Relaxed point defects in Se6Y4Na3S2Ag (P3m1)

Each is one defect in a periodic cell, named by the atoms that it adds and removes. Nearby atoms may have rearranged, and its site needn't be the most stable one. Unless it was free, the lattice is the bulk crystal's, which may come from another functional.

One interstitial S atom (Ag7Na21S15Se42Y28, charge -2), relaxed in r2SCAN:
113
Lattice="2.0521 10.6632 0 10.2606 3.5544 0 4.1043 0 -27.4953" pbc="T T T"
Se 8.208 7.113 -27.361
Se 4.081 0.01 -27.318
Se 6.164 3.537 -27.32
Se 10.265 3.72 -27.315
Se 12.325 7.13 -27.323
Se 10.115 10.592 -27.312
Se 14.501 10.579 -27.312
Y 12.313 11.85 -26.077
Y 6.14 1.176 -25.766
Y 8.21 4.755 -25.788
Y 12.31 4.763 -25.767
Y 6.169 8.291 -25.787
Y 10.249 8.29 -25.788
Y 14.383 8.286 -25.768
Se 8.251 2.349 -24.213
Se 12.313 9.526 -24.217
Se 14.322 13.008 -24.217
Se 4.104 2.369 -24.092
Se 6.174 5.918 -24.104
Se 10.256 5.945 -24.103
Se 8.197 9.464 -24.102
Na 10.284 10.675 -22.451
Na 6.201 3.532 -22.417
Na 10.26 3.534 -22.448
Na 8.205 7.107 -22.383
Na 12.312 7.168 -22.42
Na 6.11 10.633 -22.42
Na 14.337 10.676 -22.447
Se 6.158 1.184 -20.467
Se 4.103 4.745 -20.466
Se 8.209 4.736 -20.458
Se 12.308 4.741 -20.466
Se 6.149 8.296 -20.461
Se 10.262 8.303 -20.459
Se 12.309 11.852 -20.464
Y 4.105 2.371 -18.884
Y 8.205 2.369 -18.872
Y 6.153 5.926 -18.876
Y 10.262 5.925 -18.877
Y 8.207 9.482 -18.877
Y 12.317 9.481 -18.872
Y 14.364 13.035 -18.873
S 6.153 3.555 -17.401
S 10.26 3.554 -17.398
S 4.104 7.11 -17.396
S 8.211 7.109 -17.404
S 12.315 7.106 -17.402
S 6.158 10.666 -17.402
S 10.262 10.663 -17.399
Na 4.099 4.735 -15.681
Na 8.203 4.743 -15.683
Na 12.317 4.734 -15.682
Na 6.164 8.295 -15.687
Na 10.266 8.295 -15.681
Na 12.309 11.849 -15.677
Na 8.208 11.852 -15.686
S 4.104 2.37 -13.911
S 8.208 2.373 -13.911
S 6.153 5.931 -13.909
S 10.262 5.925 -13.905
S 4.103 9.473 -13.908
S 8.21 9.478 -13.912
S 12.319 9.48 -13.907
Y 6.154 3.559 -12.462
Y 10.264 3.553 -12.454
Y 8.208 7.108 -12.453
Y 12.317 7.111 -12.452
Y 6.159 10.659 -12.462
Y 10.267 10.665 -12.463
Y 4.106 7.108 -12.444
Se 2.069 1.182 -10.852
Se 8.206 4.727 -10.853
Se 10.257 8.304 -10.854
Se 8.214 11.847 -10.853
Se 4.107 4.733 -10.842
Se 6.164 8.295 -10.841
Se 12.311 11.851 -10.843
Na 10.267 5.921 -9.01
Na 4.156 2.34 -8.906
Na 6.158 5.853 -8.946
Na 4.167 9.512 -8.944
Na 8.214 9.541 -8.901
Na 12.252 9.514 -8.945
Na 10.217 13.008 -8.9
Se 2.035 3.557 -7.265
Se 10.279 3.577 -7.255
Se 8.222 7.094 -7.271
Se 4.098 7.115 -7.218
Se 6.15 3.458 -7.036
Se 6.258 10.712 -7.019
Se 10.186 10.727 -7.031
Y 2.063 1.183 -5.611
Y 4.096 4.726 -5.621
Y 8.202 4.749 -5.618
Y 6.18 8.284 -5.619
Y 10.27 8.305 -5.61
Y 12.305 11.878 -5.598
Y 8.207 11.841 -4.818
Se 3.735 2.59 -3.962
Se 10.269 5.921 -3.972
Se 8.217 9.036 -3.976
Se 10.614 13.263 -3.971
Se 6.111 5.893 -3.946
Se 2.05 5.977 -3.939
Se 4.16 9.46 -3.939
Ag 6.169 3.674 -2.476
Ag 6.047 10.592 -2.478
Ag 10.371 10.567 -2.483
Ag 4.107 7.116 -2.429
Ag 1.729 3.744 -2.333
Ag 10.545 3.691 -2.339
Ag 8.21 6.732 -2.337
S 8.211 11.828 -2.241

One interstitial S atom (Ag7Na21S15Se42Y28, charge -1, atomic moments summing to 0.8 μB), loosely relaxed in r2SCAN:
113
Lattice="2.0521 10.6632 0 10.2606 3.5544 0 4.1043 0 -27.4953" pbc="T T T"
Se 10.271 3.594 -27.356
Se 8.213 7.082 -27.375
Se 6.157 3.509 -27.349
Se 12.328 7.092 -27.336
Se 6.15 10.629 -27.334
Se 10.189 10.586 -27.316
Se 14.454 10.571 -27.276
Y 12.325 11.802 -25.906
Y 6.148 1.149 -25.794
Y 8.206 4.715 -25.828
Y 12.321 4.719 -25.797
Y 10.257 8.248 -25.798
Y 14.389 8.248 -25.77
Y 6.18 8.254 -25.791
Se 8.237 2.332 -24.208
Se 10.257 5.886 -24.156
Se 12.314 9.457 -24.183
Se 14.352 12.992 -24.196
Se 4.108 2.328 -24.131
Se 6.192 5.881 -24.136
Se 8.213 9.442 -24.14
Na 6.193 3.513 -22.399
Na 10.262 3.518 -22.414
Na 8.217 7.086 -22.379
Na 12.302 7.103 -22.399
Na 6.137 10.628 -22.396
Na 14.365 10.637 -22.41
Na 10.274 10.652 -22.406
Se 6.159 1.177 -20.475
Se 4.104 4.732 -20.477
Se 8.211 4.729 -20.473
Se 12.31 4.733 -20.477
Se 6.154 8.287 -20.47
Se 10.263 8.286 -20.472
Se 12.314 11.841 -20.477
Y 4.105 2.362 -18.882
Y 8.211 2.362 -18.875
Y 6.158 5.915 -18.878
Y 10.262 5.914 -18.876
Y 8.212 9.474 -18.878
Y 12.314 9.474 -18.877
Y 14.363 13.03 -18.876
S 6.156 3.547 -17.408
S 10.261 3.548 -17.402
S 4.107 7.104 -17.408
S 8.212 7.105 -17.409
S 12.316 7.102 -17.41
S 6.16 10.656 -17.408
S 10.263 10.658 -17.405
Na 4.099 4.741 -15.683
Na 8.2 4.747 -15.686
Na 12.316 4.738 -15.685
Na 6.162 8.297 -15.687
Na 10.267 8.298 -15.683
Na 8.206 11.854 -15.686
Na 12.311 11.853 -15.683
S 4.1 2.386 -13.894
S 8.206 2.39 -13.902
S 6.15 5.941 -13.89
S 10.257 5.939 -13.89
S 4.1 9.492 -13.893
S 8.208 9.493 -13.9
S 12.315 9.498 -13.89
Y 6.154 3.569 -12.452
Y 6.159 10.675 -12.453
Y 10.257 10.688 -12.457
Y 10.257 3.569 -12.448
Y 4.105 7.129 -12.437
Y 8.203 7.129 -12.447
Y 12.312 7.129 -12.447
Se 2.062 1.203 -10.838
Se 4.103 4.754 -10.826
Se 8.201 4.752 -10.836
Se 6.159 8.316 -10.823
Se 10.254 8.325 -10.839
Se 8.208 11.866 -10.833
Se 12.305 11.868 -10.828
Na 4.138 2.374 -8.956
Na 6.15 5.919 -8.983
Na 10.249 5.961 -9.031
Na 4.129 9.539 -8.984
Na 12.255 9.541 -8.986
Na 8.177 2.389 -8.947
Na 8.215 9.568 -8.945
Se 2.011 3.608 -7.237
Se 10.279 3.625 -7.212
Se 4.061 7.172 -7.186
Se 8.205 7.182 -7.233
Se 6.141 3.516 -7.071
Se 6.235 10.746 -7.023
Se 10.177 10.775 -7.018
Y 2.068 1.26 -5.586
Y 4.081 4.762 -5.631
Y 8.185 4.826 -5.648
Y 6.13 8.329 -5.602
Y 10.275 8.362 -5.582
Y 12.287 11.942 -5.563
Y 8.2 11.869 -5.019
Se 10.261 5.976 -3.96
Se 10.498 13.33 -3.964
Se 3.839 2.61 -3.938
Se 6.091 5.918 -3.943
Se 2.063 6.03 -3.932
Se 8.177 9.087 -3.923
Se 4.131 9.541 -3.905
Ag 6.256 3.601 -2.451
Ag 10.439 3.71 -2.356
Ag 1.772 3.777 -2.364
Ag 4.153 7.197 -2.429
Ag 10.36 10.288 -2.381
Ag 6.185 10.391 -2.414
S 8.297 11.735 -2.396
Ag 8.157 6.627 -2.331

One interstitial Se atom (Ag7Na21S14Se43Y28, charge -2), loosely relaxed in r2SCAN:
113
Lattice="2.0521 10.6632 0 10.2606 3.5544 0 4.1043 0 -27.4953" pbc="T T T"
Se 6.179 3.52 -27.367
Se 10.29 3.547 -27.409
Se 8.235 7.078 -27.384
Se 12.35 7.079 -27.384
Se 6.19 10.626 -27.365
Se 10.299 10.644 -27.359
Se 14.425 10.605 -27.245
Y 10.293 8.255 -25.866
Y 6.198 1.161 -25.847
Y 8.212 4.718 -25.849
Y 12.37 4.729 -25.84
Y 6.199 8.261 -25.806
Y 14.391 8.256 -25.814
Y 12.362 11.792 -25.793
Se 4.14 2.329 -24.17
Se 8.241 2.348 -24.182
Se 6.208 5.878 -24.159
Se 10.291 5.882 -24.209
Se 12.325 9.426 -24.153
Se 8.259 9.454 -24.179
Se 14.394 13.033 -24.166
Na 6.192 3.515 -22.409
Na 10.279 3.533 -22.419
Na 8.253 7.074 -22.422
Na 12.324 7.069 -22.412
Na 6.188 10.632 -22.411
Na 10.285 10.637 -22.415
Na 14.384 10.637 -22.422
Se 6.171 1.158 -20.488
Se 4.119 4.71 -20.49
Se 8.226 4.711 -20.488
Se 12.327 4.713 -20.489
Se 6.174 8.266 -20.492
Se 10.274 8.264 -20.487
Se 12.326 11.821 -20.489
Y 4.118 2.341 -18.889
Y 8.222 2.341 -18.887
Y 6.17 5.895 -18.892
Y 10.277 5.895 -18.887
Y 12.327 9.449 -18.891
Y 8.223 9.45 -18.888
Y 14.381 13.005 -18.893
S 6.169 3.527 -17.43
S 10.277 3.525 -17.431
S 4.119 7.081 -17.435
S 8.222 7.078 -17.432
S 12.328 7.081 -17.43
S 6.17 10.634 -17.43
S 10.276 10.633 -17.43
Na 4.105 4.721 -15.678
Na 8.217 4.717 -15.682
Na 12.32 4.716 -15.68
Na 6.165 8.269 -15.68
Na 10.263 8.267 -15.681
Na 8.209 11.828 -15.678
Na 12.322 11.828 -15.682
S 8.202 2.357 -13.95
S 12.311 9.466 -13.952
S 4.103 2.356 -13.945
S 6.154 5.91 -13.94
S 10.256 5.911 -13.944
S 4.1 9.464 -13.945
S 8.204 9.461 -13.949
Y 6.155 3.544 -12.471
Y 10.252 3.54 -12.478
Y 4.1 7.094 -12.473
Y 8.202 7.095 -12.47
Y 12.311 7.099 -12.48
Y 6.155 10.647 -12.478
Y 10.258 10.649 -12.488
Se 2.047 1.172 -10.882
Se 4.095 4.723 -10.88
Se 8.208 4.724 -10.878
Se 6.149 8.286 -10.88
Se 10.251 8.284 -10.888
Se 8.212 11.838 -10.888
Se 12.308 11.826 -10.889
Na 6.129 5.926 -8.982
Na 4.063 2.367 -8.933
Na 10.258 5.926 -8.937
Na 12.168 9.424 -8.904
Na 4.08 9.486 -8.941
Na 8.217 9.621 -8.902
Na 10.345 12.933 -8.908
Se 6.257 3.432 -7.264
Se 3.9 7.049 -7.264
Se 8.208 7.304 -7.265
Se 1.947 3.541 -7.113
Se 10.287 3.503 -7.144
Se 6.152 10.757 -7.135
Se 10.252 10.656 -7.019
Y 8.23 4.94 -5.857
Y 4.212 4.62 -5.806
Y 5.924 8.275 -5.828
Y 2.012 1.182 -5.538
Y 8.364 11.723 -5.161
Y 10.253 8.482 -5.111
Y 12.134 11.783 -5.128
Se 6.134 5.965 -4.132
Se 8.135 2.996 -4
Se 7.692 9.14 -3.993
Se 4.082 2.31 -3.88
Se 2.532 5.632 -3.942
Se 10.244 5.918 -3.9
Se 4.072 9.502 -3.895
Se 10.28 10.665 -3.273
Ag 5.747 3.916 -2.501
Ag 8.242 6.993 -2.461
Ag 4.147 7.226 -2.467
Ag 1.914 3.523 -2.432
Ag 12.287 14.001 -2.425
Ag 7.052 10.972 -2.255
Ag 9.403 12.431 -1.522

One interstitial Se atom (Ag7Na21S14Se43Y28, charge -1, atomic moments summing to 0.7 μB), loosely relaxed in r2SCAN:
113
Lattice="2.0521 10.6632 0 10.2606 3.5544 0 4.1043 0 -27.4953" pbc="T T T"
Se 6.174 3.534 -27.366
Se 10.275 3.55 -27.401
Se 8.221 7.082 -27.381
Se 12.332 7.087 -27.398
Se 6.175 10.641 -27.382
Se 10.285 10.654 -27.365
Se 14.391 10.625 -27.291
Y 10.283 8.261 -25.862
Y 6.186 1.171 -25.841
Y 8.204 4.726 -25.832
Y 12.357 4.741 -25.84
Y 6.182 8.276 -25.817
Y 14.371 8.267 -25.831
Y 12.343 11.801 -25.782
Se 4.128 2.345 -24.193
Se 8.228 2.357 -24.187
Se 6.184 5.894 -24.187
Se 10.283 5.893 -24.218
Se 12.318 9.433 -24.171
Se 8.244 9.462 -24.2
Se 14.387 13.04 -24.186
Na 6.177 3.53 -22.395
Na 10.281 3.539 -22.402
Na 8.24 7.089 -22.406
Na 12.327 7.078 -22.401
Na 6.182 10.645 -22.401
Na 10.274 10.644 -22.398
Na 14.378 10.64 -22.407
Se 6.169 1.165 -20.498
Se 4.116 4.717 -20.5
Se 8.223 4.718 -20.502
Se 12.325 4.72 -20.5
Se 6.169 8.272 -20.504
Se 10.271 8.271 -20.499
Se 12.324 11.827 -20.499
Y 4.116 2.347 -18.895
Y 8.22 2.349 -18.894
Y 6.169 5.9 -18.899
Y 10.273 5.901 -18.896
Y 8.219 9.456 -18.896
Y 12.325 9.454 -18.898
Y 14.379 13.012 -18.899
S 6.166 3.532 -17.432
S 10.275 3.531 -17.432
S 4.117 7.088 -17.437
S 8.219 7.085 -17.433
S 12.324 7.086 -17.432
S 6.167 10.639 -17.432
S 10.274 10.639 -17.433
Na 4.102 4.727 -15.691
Na 8.213 4.719 -15.691
Na 12.319 4.723 -15.688
Na 6.163 8.275 -15.69
Na 10.261 8.269 -15.691
Na 8.207 11.832 -15.691
Na 12.319 11.83 -15.696
S 4.099 2.359 -13.926
S 8.198 2.361 -13.929
S 6.15 5.911 -13.92
S 10.251 5.911 -13.924
S 4.097 9.467 -13.925
S 8.198 9.464 -13.927
S 12.307 9.466 -13.93
Y 6.149 3.543 -12.465
Y 10.25 3.541 -12.472
Y 4.096 7.097 -12.47
Y 8.2 7.096 -12.465
Y 12.306 7.097 -12.473
Y 6.15 10.651 -12.47
Y 10.253 10.651 -12.482
Se 2.04 1.171 -10.858
Se 4.093 4.727 -10.857
Se 8.203 4.725 -10.855
Se 6.146 8.285 -10.856
Se 10.249 8.283 -10.865
Se 8.207 11.838 -10.865
Se 12.305 11.828 -10.868
Na 4.071 2.364 -8.985
Na 6.14 5.928 -9.003
Na 10.247 5.918 -8.971
Na 12.223 9.44 -8.973
Na 4.074 9.481 -8.985
Na 8.209 9.554 -8.968
Na 10.313 12.959 -8.966
Se 6.235 3.441 -7.227
Se 3.934 7.076 -7.216
Se 8.221 7.262 -7.187
Se 1.952 3.544 -7.104
Se 10.262 3.492 -7.117
Se 10.261 10.636 -7.072
Se 6.151 10.736 -7.135
Y 4.193 4.642 -5.782
Y 8.226 4.894 -5.752
Y 5.974 8.277 -5.74
Y 2.003 1.174 -5.542
Y 8.318 11.717 -5.326
Y 10.284 8.436 -5.199
Y 12.193 11.778 -5.248
Se 6.136 5.95 -4.073
Se 8.066 2.844 -3.954
Se 4.1 2.312 -3.935
Se 10.235 5.906 -3.885
Se 7.78 9.251 -3.941
Se 4.065 9.503 -3.892
Se 2.539 5.606 -3.83
Se 10.585 10.527 -3.318
Ag 8.225 7.012 -2.462
Ag 1.97 3.344 -2.406
Ag 5.655 3.899 -2.428
Ag 4.281 7.282 -2.428
Ag 12.27 13.963 -2.427
Ag 6.982 11.05 -2.246
Ag 9.488 12.441 -1.535

One interstitial Na atom (Ag7Na22S14Se42Y28, charge +1), relaxed in r2SCAN:
113
Lattice="2.0521 10.6632 0 10.2606 3.5544 0 4.1043 0 -27.4953" pbc="T T T"
Se 6.167 3.578 -27.471
Se 8.199 7.124 -27.485
Se 12.262 7.145 -27.476
Se 16.396 14.193 -27.476
Se 10.278 3.494 -27.447
Se 10.284 10.742 -27.446
Se 14.277 10.676 -27.444
Y 6.129 1.184 -25.911
Y 8.214 4.721 -25.863
Y 12.297 4.762 -25.916
Y 6.11 8.298 -25.855
Y 14.364 8.295 -25.91
Y 10.257 8.339 -25.84
Y 12.296 11.855 -25.739
Se 4.087 2.376 -24.309
Se 6.15 5.922 -24.281
Se 10.252 5.939 -24.28
Se 8.18 9.487 -24.272
Se 8.16 2.374 -24.232
Se 12.326 9.459 -24.227
Se 14.365 13.076 -24.235
Na 6.128 3.566 -22.374
Na 10.249 3.581 -22.359
Na 8.2 7.11 -22.381
Na 12.303 7.099 -22.372
Na 6.153 10.69 -22.372
Na 10.234 10.658 -22.363
Na 14.373 10.665 -22.361
Se 6.147 1.194 -20.524
Se 4.096 4.743 -20.522
Se 8.199 4.748 -20.525
Se 12.306 4.748 -20.521
Se 6.151 8.302 -20.526
Se 10.251 8.297 -20.524
Se 12.304 11.856 -20.527
Y 4.099 2.373 -18.9
Y 8.203 2.376 -18.906
Y 6.151 5.93 -18.905
Y 10.252 5.928 -18.903
Y 8.2 9.484 -18.904
Y 12.306 9.485 -18.907
Y 14.36 13.036 -18.907
S 6.153 3.56 -17.447
S 10.258 3.557 -17.448
S 4.099 7.113 -17.448
S 8.204 7.114 -17.448
S 12.306 7.114 -17.448
S 6.151 10.665 -17.445
S 10.256 10.667 -17.449
Na 4.102 4.739 -15.703
Na 8.206 4.746 -15.705
Na 12.313 4.74 -15.698
Na 6.156 8.297 -15.701
Na 10.26 8.3 -15.699
Na 8.209 11.853 -15.699
Na 12.31 11.851 -15.701
S 4.111 2.371 -13.898
S 8.21 2.372 -13.899
S 6.161 5.926 -13.9
S 10.265 5.927 -13.898
S 4.109 9.482 -13.899
S 8.212 9.484 -13.896
S 12.316 9.481 -13.899
Y 6.163 3.558 -12.462
Y 10.266 3.556 -12.466
Y 4.111 7.111 -12.465
Y 8.213 7.111 -12.465
Y 12.32 7.111 -12.464
Y 6.16 10.665 -12.461
Y 10.268 10.665 -12.461
Se 2.055 1.187 -10.823
Se 4.113 4.739 -10.824
Se 8.219 4.74 -10.824
Se 6.163 8.292 -10.824
Se 10.269 8.29 -10.823
Se 8.215 11.848 -10.826
Se 12.321 11.849 -10.824
Na 4.105 2.375 -9.033
Na 6.169 5.927 -9.028
Na 10.265 5.918 -9.02
Na 4.112 9.474 -9.027
Na 8.216 9.471 -9.039
Na 12.336 9.479 -9.028
Na 10.278 13.028 -9.035
Se 10.287 3.546 -7.053
Se 2.057 3.561 -7.055
Se 6.176 3.569 -7.095
Se 4.116 7.106 -7.07
Se 8.209 7.09 -7.055
Se 10.294 10.641 -7.097
Se 6.145 10.656 -7.099
Y 8.224 11.833 -5.58
Y 2.085 1.207 -5.47
Y 4.11 4.737 -5.489
Y 8.241 4.698 -5.475
Y 6.17 8.286 -5.483
Y 10.228 8.292 -5.476
Y 12.336 11.848 -5.476
Se 4.18 2.353 -3.867
Se 8.199 9.523 -3.863
Se 10.233 12.977 -3.861
Se 2.011 5.929 -3.83
Se 6.185 5.865 -3.838
Se 10.281 5.917 -3.835
Se 4.168 9.507 -3.826
Ag 4.106 7.095 -2.56
Ag 2.108 3.499 -2.527
Ag 10.228 3.529 -2.541
Ag 8.266 7.136 -2.538
Ag 4.759 4.373 -1.913
Ag 11.697 11.474 -1.871
Ag 6.176 8.896 -1.765
Na 8.198 11.834 -1.842

One interstitial Ag atom (Ag8Na21S14Se42Y28, charge +1), loosely relaxed in r2SCAN:
113
Lattice="2.0521 10.6632 0 10.2606 3.5544 0 4.1043 0 -27.4953" pbc="T T T"
Se 4.122 0.058 -27.456
Se 8.237 7.174 -27.473
Se 12.294 7.165 -27.451
Se 14.297 10.727 -27.455
Se 6.135 3.566 -27.449
Se 10.239 3.59 -27.45
Se 10.222 10.731 -27.431
Y 8.223 4.772 -25.871
Y 12.293 4.787 -25.909
Y 6.144 8.346 -25.882
Y 10.273 8.347 -25.863
Y 14.321 8.316 -25.859
Y 6.135 1.211 -25.795
Y 12.272 11.92 -25.848
Se 6.147 5.961 -24.309
Se 10.252 5.966 -24.271
Se 12.291 9.524 -24.258
Se 14.362 13.077 -24.283
Se 8.198 2.418 -24.232
Se 14.331 5.957 -24.246
Se 8.193 9.497 -24.249
Na 6.129 3.593 -22.378
Na 10.256 3.593 -22.377
Na 8.192 7.125 -22.386
Na 12.292 7.135 -22.379
Na 6.128 10.689 -22.378
Na 10.238 10.689 -22.364
Na 14.354 10.699 -22.395
Se 6.13 1.215 -20.534
Se 4.081 4.771 -20.536
Se 8.184 4.765 -20.534
Se 12.288 4.764 -20.532
Se 6.129 8.318 -20.535
Se 10.239 8.319 -20.534
Se 12.293 11.873 -20.537
Y 4.078 2.396 -18.916
Y 8.189 2.392 -18.917
Y 10.239 5.949 -18.913
Y 6.13 5.95 -18.916
Y 8.184 9.503 -18.916
Y 12.29 9.505 -18.917
Y 14.338 13.057 -18.917
S 6.135 3.579 -17.459
S 10.239 3.578 -17.455
S 4.08 7.136 -17.46
S 8.183 7.131 -17.459
S 12.29 7.137 -17.456
S 6.131 10.686 -17.459
S 10.238 10.687 -17.457
Na 4.079 4.77 -15.716
Na 8.186 4.768 -15.715
Na 12.295 4.771 -15.714
Na 6.137 8.32 -15.719
Na 10.236 8.322 -15.718
Na 8.185 11.878 -15.718
Na 12.287 11.875 -15.716
S 4.087 2.406 -13.906
S 8.19 2.402 -13.905
S 6.141 5.956 -13.908
S 10.244 5.961 -13.907
S 4.088 9.513 -13.907
S 8.188 9.511 -13.907
S 12.292 9.509 -13.903
Y 6.14 3.59 -12.475
Y 10.246 3.593 -12.478
Y 4.092 7.14 -12.479
Y 8.193 7.141 -12.475
Y 12.294 7.138 -12.473
Y 6.14 10.697 -12.475
Y 10.241 10.695 -12.475
Se 2.041 1.215 -10.83
Se 4.084 4.771 -10.833
Se 8.193 4.767 -10.833
Se 6.142 8.325 -10.831
Se 10.246 8.326 -10.834
Se 8.193 11.881 -10.834
Se 12.298 11.881 -10.833
Na 10.243 5.95 -9.057
Na 4.089 9.511 -9.051
Na 4.096 2.409 -9.049
Na 8.192 2.398 -9.038
Na 6.142 5.946 -9.049
Na 8.198 9.519 -9.048
Na 12.291 9.517 -9.046
Se 2.042 3.595 -7.127
Se 6.146 3.583 -7.069
Se 10.236 3.576 -7.094
Se 4.08 7.131 -7.085
Se 8.197 7.128 -7.092
Se 6.156 10.69 -7.101
Se 10.233 10.7 -7.07
Y 2.038 1.225 -5.564
Y 4.093 4.755 -5.503
Y 8.217 4.77 -5.495
Y 6.136 8.316 -5.532
Y 10.26 8.316 -5.525
Y 8.17 11.882 -5.485
Y 12.29 11.865 -5.497
Se 4.045 2.386 -3.864
Se 2.036 5.933 -3.883
Se 6.167 5.949 -3.877
Se 10.296 5.953 -3.879
Se 4.095 9.52 -3.891
Se 8.187 9.478 -3.883
Se 10.231 13.074 -3.854
Ag 4.15 7.17 -2.558
Ag 6.05 3.564 -2.496
Ag 10.202 3.553 -2.503
Ag 8.259 7.074 -2.494
Ag 6.206 10.625 -2.472
Ag 10.155 10.743 -2.533
Ag 2.059 1.793 -1.841
Ag 2.025 5.913 -1.098

One interstitial Y atom (Ag7Na21S14Se42Y29, charge +3), loosely relaxed in r2SCAN:
113
Lattice="2.0521 10.6632 0 10.2606 3.5544 0 4.1043 0 -27.4953" pbc="T T T"
Se 6.158 3.553 -27.477
Se 12.248 7.093 -27.486
Se 16.393 14.132 -27.488
Y 6.101 1.165 -25.914
Y 12.314 4.724 -25.902
Y 14.337 8.225 -25.905
Y 8.15 4.686 -25.803
Y 6.121 8.275 -25.822
Y 10.256 8.253 -25.843
Y 12.289 11.813 -25.606
Se 4.08 2.332 -24.327
Se 6.099 5.894 -24.3
Se 10.244 5.874 -24.318
Se 8.199 9.458 -24.328
Se 8.129 2.33 -24.229
Se 12.307 9.395 -24.236
Se 14.372 13.043 -24.231
Na 6.107 3.534 -22.268
Na 8.181 7.088 -22.289
Na 12.284 7.063 -22.268
Na 10.214 10.621 -22.252
Na 6.154 10.652 -22.268
Na 10.237 3.557 -22.246
Na 14.361 10.627 -22.249
Se 6.135 1.167 -20.513
Se 4.079 4.717 -20.512
Se 8.182 4.723 -20.522
Se 12.297 4.719 -20.512
Se 6.141 8.277 -20.519
Se 10.237 8.267 -20.518
Se 12.291 11.828 -20.525
Y 4.087 2.348 -18.87
Y 8.192 2.35 -18.879
Y 6.138 5.905 -18.876
Y 10.239 5.902 -18.875
Y 8.192 9.457 -18.874
Y 12.291 9.46 -18.879
Y 14.346 13.009 -18.879
S 6.144 3.536 -17.439
S 10.246 3.533 -17.441
S 4.086 7.089 -17.441
S 8.192 7.088 -17.438
S 12.295 7.091 -17.442
S 6.14 10.639 -17.439
S 10.248 10.645 -17.44
Na 4.095 4.727 -15.683
Na 8.197 4.73 -15.68
Na 12.313 4.727 -15.683
Na 6.152 8.285 -15.681
Na 10.258 8.281 -15.681
Na 8.205 11.837 -15.683
Na 12.304 11.84 -15.677
S 4.113 2.368 -13.884
S 8.211 2.369 -13.884
S 6.162 5.924 -13.886
S 10.266 5.924 -13.885
S 4.111 9.483 -13.884
S 8.215 9.481 -13.883
S 12.315 9.478 -13.885
Y 6.166 3.557 -12.459
Y 10.267 3.555 -12.461
Y 4.112 7.11 -12.464
Y 8.216 7.111 -12.461
Y 12.323 7.109 -12.462
Y 6.164 10.665 -12.457
Y 10.27 10.664 -12.456
Se 2.058 1.186 -10.802
Se 4.117 4.741 -10.808
Se 8.222 4.745 -10.804
Se 6.165 8.294 -10.807
Se 10.275 8.289 -10.803
Se 12.325 11.849 -10.805
Se 8.221 11.85 -10.805
Na 4.116 2.384 -9.1
Na 8.237 2.386 -9.091
Na 6.169 5.941 -9.081
Na 10.272 5.924 -9.072
Na 4.114 9.478 -9.078
Na 8.225 9.474 -9.097
Na 12.344 9.484 -9.08
Se 6.153 10.672 -7.073
Se 10.325 10.678 -7.051
Se 2.101 3.598 -6.989
Se 6.19 3.636 -7.045
Se 10.27 3.571 -6.971
Se 4.129 7.141 -6.995
Se 8.228 7.152 -6.972
Y 8.231 11.883 -5.662
Y 2.095 1.229 -5.476
Y 10.29 8.332 -5.454
Y 4.133 4.789 -5.431
Y 8.241 4.775 -5.429
Y 6.169 8.323 -5.45
Y 12.355 11.87 -5.435
Se 4.247 2.342 -3.764
Se 6.184 5.905 -3.761
Se 2.018 5.978 -3.755
Se 10.325 5.969 -3.809
Se 4.184 9.585 -3.788
Se 8.237 9.62 -3.752
Se 10.178 12.992 -3.737
Ag 10.253 3.626 -2.555
Ag 4.108 7.256 -2.596
Ag 2.169 3.564 -2.539
Ag 8.298 7.073 -2.546
Ag 6.285 8.925 -1.846
Y 8.201 11.867 -1.801
Ag 11.777 11.617 -1.747
Ag 4.644 4.693 -1.627
Se 6.192 3.395 -0.005
Se 4.073 7.063 -0.004
Se 10.087 10.647 -0.027
Se 6.219 10.762 -0.03
